Relaxed structures: Fm-3m YN(100) on I4/mmm Ca2ZnN2(001)

5 cells of YN(100) on 5 of Ca2ZnN2(001), with [03-1] along [2-10]; the film is strained by +3.1% and +3.1% in the plane and −1.2% along its normal. The learned potential PET-MAD placed the film on the substrate, for up to three pairs of terminations. DFT then relaxed up to 6 Å on each side of the interface, with the rest of the substrate held and the rest of the film rigid, and the same atoms of each slab alone.

The interface (40 Ca, 90 N, 50 Y and 20 Zn atoms), relaxed in r2SCAN+rVV10:
200
Lattice="3.5633 7.1265 0 -7.1265 3.5633 0 0 0 60.48" pbc="T T F"
Ca 0.001 0.002 6.947
Ca -3.562 3.565 6.947
Ca 0.001 3.565 6.947
Ca -3.562 7.128 6.947
Ca 0.001 7.128 6.947
N -1.784 1.784 7.189
N -5.347 5.347 7.189
N -1.784 5.347 7.189
N 1.78 5.347 7.189
N -1.784 8.911 7.189
Zn -1.78 1.784 9.015
Zn -5.344 5.347 9.015
Zn -1.78 5.347 9.015
Zn 1.783 5.347 9.015
Zn -1.78 8.91 9.015
N -1.779 1.78 10.835
N -5.343 5.343 10.835
N -1.779 5.343 10.835
N 1.784 5.343 10.835
N -1.779 8.906 10.835
Ca 0 -0.001 11.038
Ca -3.563 3.562 11.038
Ca 0 3.562 11.038
Ca -3.563 7.126 11.038
Ca 0 7.126 11.038
Ca -1.782 1.782 13.204
Ca -5.345 5.345 13.204
Ca -1.782 5.345 13.204
Ca 1.782 5.345 13.204
Ca -1.782 8.908 13.204
N 0 0 13.417
N -3.563 3.563 13.417
N 0 3.563 13.417
N -3.563 7.127 13.417
N 0 7.127 13.417
Zn 0 0 15.243
Zn -3.563 3.563 15.243
Zn 0 3.563 15.243
Zn -3.563 7.127 15.243
Zn 0 7.127 15.243
N 0 0 17.07
N -3.563 3.563 17.07
N 0 3.563 17.07
N -3.563 7.127 17.07
N 0 7.127 17.07
Ca -1.782 1.782 17.282
Ca -5.345 5.345 17.282
Ca -1.782 5.345 17.282
Ca 1.782 5.345 17.282
Ca -1.782 8.908 17.282
Ca 0 0 19.469
Ca -3.563 3.563 19.469
Ca 0 3.563 19.469
Ca -3.563 7.127 19.469
Ca 0 7.127 19.469
N -1.782 1.782 19.682
N -5.345 5.345 19.682
N -1.782 5.345 19.682
N 1.782 5.345 19.682
N -1.782 8.908 19.682
Zn -1.782 1.782 21.508
Zn -5.345 5.345 21.508
Zn -1.782 5.345 21.508
Zn 1.782 5.345 21.508
Zn -1.782 8.908 21.508
N -1.782 1.782 23.334
N -5.345 5.345 23.334
N -1.782 5.345 23.334
N 1.782 5.345 23.334
N -1.782 8.908 23.334
Ca 0 0 23.547
Ca -3.563 3.563 23.547
Ca 0 3.563 23.547
Ca -3.563 7.127 23.547
Ca 0 7.127 23.547
Ca -1.72 1.8 25.711
Ca -1.763 5.284 25.711
Ca 1.721 5.327 25.712
Ca -5.364 5.406 25.712
Ca -1.782 8.909 25.659
N 0 3.564 25.88
N -3.614 3.58 26.002
N -3.512 7.111 26.002
N 0.016 7.178 26.003
N -3.579 10.64 26.001
Zn 0 3.565 27.694
Zn -4.353 3.821 27.691
Zn -2.772 6.871 27.691
Zn 0.256 7.919 27.691
Zn -3.82 9.901 27.691
N -4.952 4.249 29.396
N -2.174 6.446 29.397
N 0.683 8.518 29.396
N -4.246 9.303 29.397
N 0 3.566 29.51
Ca -0.367 1.137 29.607
Ca -2.429 3.933 29.607
Ca 0.368 5.994 29.607
Ca -4.697 6.761 29.607
Ca -1.781 8.91 29.67
Y -4.977 4.278 31.918
Y 2.851 5.713 31.918
Y -2.147 6.415 31.918
Y 0.714 8.543 31.918
N -0.36 1.078 31.961
Y 0.001 3.565 31.958
N -2.49 3.926 31.961
N 0.358 6.056 31.961
N -4.638 6.772 31.961
N -1.782 8.912 31.983
Y -0.355 1.067 34.324
N 0 3.567 34.324
Y -2.498 3.921 34.325
N -4.984 4.279 34.31
N 2.85 5.709 34.31
Y 0.356 6.064 34.325
N -2.143 6.417 34.31
Y -4.627 6.773 34.324
N 0.713 8.55 34.31
Y -1.781 8.91 34.324
N -0.356 1.072 36.732
Y -2.85 1.428 36.732
Y 0 3.566 36.732
N -2.494 3.923 36.732
Y -4.988 4.279 36.732
Y 2.851 5.704 36.732
N 0.357 6.061 36.732
Y -2.138 6.417 36.732
N -4.632 6.773 36.732
N -1.781 8.911 36.732
Y -0.356 1.072 39.146
N -2.85 1.428 39.146
N 0 3.566 39.146
Y -2.494 3.923 39.146
N -4.988 4.279 39.146
N 2.851 5.704 39.146
Y 0.357 6.061 39.146
N -2.138 6.417 39.146
Y -4.632 6.773 39.146
Y -1.781 8.911 39.146
N -0.356 1.072 41.56
Y -2.85 1.428 41.56
Y 0 3.566 41.56
N -2.494 3.923 41.56
Y -4.988 4.279 41.56
Y 2.851 5.704 41.56
N 0.357 6.061 41.56
Y -2.138 6.417 41.56
N -4.632 6.773 41.56
N -1.781 8.911 41.56
Y -0.356 1.072 43.975
N -2.85 1.428 43.975
N 0 3.566 43.975
Y -2.494 3.923 43.975
N -4.988 4.279 43.975
N 2.851 5.704 43.975
Y 0.357 6.061 43.975
N -2.138 6.417 43.975
Y -4.632 6.773 43.975
Y -1.781 8.911 43.975
N -0.356 1.072 46.389
Y -2.85 1.428 46.389
Y 0 3.566 46.389
N -2.494 3.923 46.389
Y -4.988 4.279 46.389
Y 2.851 5.704 46.389
N 0.357 6.061 46.389
Y -2.138 6.417 46.389
N -4.632 6.773 46.389
N -1.781 8.911 46.389
Y -0.356 1.072 48.803
N -2.85 1.428 48.803
N 0 3.566 48.803
Y -2.494 3.923 48.803
N -4.988 4.279 48.803
N 2.851 5.704 48.803
Y 0.357 6.061 48.803
N -2.138 6.417 48.803
Y -4.632 6.773 48.803
Y -1.781 8.911 48.803
N -0.361 1.07 51.241
Y -2.847 1.428 51.225
Y 0.004 3.566 51.225
N -2.499 3.92 51.241
Y -4.984 4.278 51.225
N 0.352 6.058 51.241
Y -2.134 6.416 51.225
N -4.637 6.771 51.241
N -1.786 8.909 51.241
Y -4.272 9.267 51.225
N -0.004 3.561 53.536
N -4.993 4.274 53.536
N 2.846 5.699 53.536
N -2.142 6.412 53.536
N 0.708 8.55 53.536
Y -0.356 1.067 53.56
Y -2.494 3.917 53.56
Y 0.357 6.055 53.56
Y -4.632 6.768 53.56
Y -1.781 8.906 53.56

The strained slab of Fm-3m YN(100) alone (50 N and 50 Y atoms), relaxed in r2SCAN+rVV10:
100
Lattice="3.5633 7.1265 0 -7.1265 3.5633 0 0 0 35.84" pbc="T T F"
Y -2.848 1.429 7.134
Y 0.002 3.566 7.134
Y -4.986 4.28 7.134
Y 2.853 5.705 7.134
Y -2.135 6.418 7.134
N -0.357 1.084 7.168
N -2.495 3.934 7.168
N 0.356 6.073 7.168
N -4.632 6.784 7.168
N -1.783 8.922 7.168
Y -0.354 1.075 9.471
N -2.849 1.434 9.452
N 0.001 3.572 9.452
Y -2.492 3.925 9.471
N -4.987 4.285 9.452
N 2.852 5.71 9.452
Y 0.358 6.063 9.472
N -2.137 6.423 9.452
Y -4.63 6.776 9.471
Y -1.78 8.914 9.472
N -0.354 1.077 11.884
Y -2.849 1.434 11.884
Y 0.002 3.572 11.884
N -2.492 3.928 11.884
Y -4.986 4.284 11.884
Y 2.853 5.71 11.884
N 0.358 6.066 11.884
Y -2.136 6.422 11.884
N -4.63 6.779 11.884
N -1.78 8.916 11.884
Y -0.354 1.077 14.299
N -2.849 1.434 14.299
N 0.002 3.572 14.299
Y -2.492 3.928 14.299
N -4.986 4.284 14.299
N 2.853 5.71 14.299
Y 0.358 6.066 14.299
N -2.136 6.422 14.299
Y -4.63 6.779 14.299
Y -1.78 8.916 14.299
N -0.354 1.077 16.713
Y -2.849 1.434 16.713
Y 0.002 3.572 16.713
N -2.492 3.928 16.713
Y -4.986 4.284 16.713
Y 2.853 5.71 16.713
N 0.358 6.066 16.713
Y -2.136 6.422 16.713
N -4.63 6.779 16.713
N -1.78 8.916 16.713
Y -0.354 1.077 19.128
N -2.849 1.434 19.128
N 0.002 3.572 19.128
Y -2.492 3.928 19.128
N -4.986 4.284 19.128
N 2.853 5.71 19.128
Y 0.358 6.066 19.128
N -2.136 6.422 19.128
Y -4.63 6.779 19.128
Y -1.78 8.916 19.128
N -0.354 1.077 21.542
Y -2.849 1.434 21.542
Y 0.002 3.572 21.542
N -2.492 3.928 21.542
Y -4.986 4.284 21.542
Y 2.853 5.71 21.542
N 0.358 6.066 21.542
Y -2.136 6.422 21.542
N -4.63 6.779 21.542
N -1.78 8.916 21.542
Y -0.354 1.077 23.956
N -2.849 1.434 23.956
N 0.002 3.572 23.956
Y -2.492 3.928 23.956
N -4.986 4.284 23.956
N 2.853 5.71 23.956
Y 0.358 6.066 23.956
N -2.136 6.422 23.956
Y -4.63 6.779 23.956
Y -1.78 8.916 23.956
N -0.359 1.075 26.394
Y -2.845 1.433 26.378
Y 0.006 3.571 26.378
N -2.497 3.926 26.394
Y -4.983 4.284 26.378
N 0.353 6.064 26.394
Y -2.132 6.421 26.378
N -4.635 6.776 26.394
N -1.785 8.914 26.394
Y -4.27 9.272 26.378
Y -0.354 1.072 28.713
N -2.853 1.429 28.689
N -0.003 3.567 28.689
Y -2.492 3.923 28.713
N -4.991 4.279 28.689
N 2.848 5.705 28.689
Y 0.358 6.061 28.713
N -2.141 6.417 28.689
Y -4.63 6.773 28.713
Y -1.78 8.911 28.713
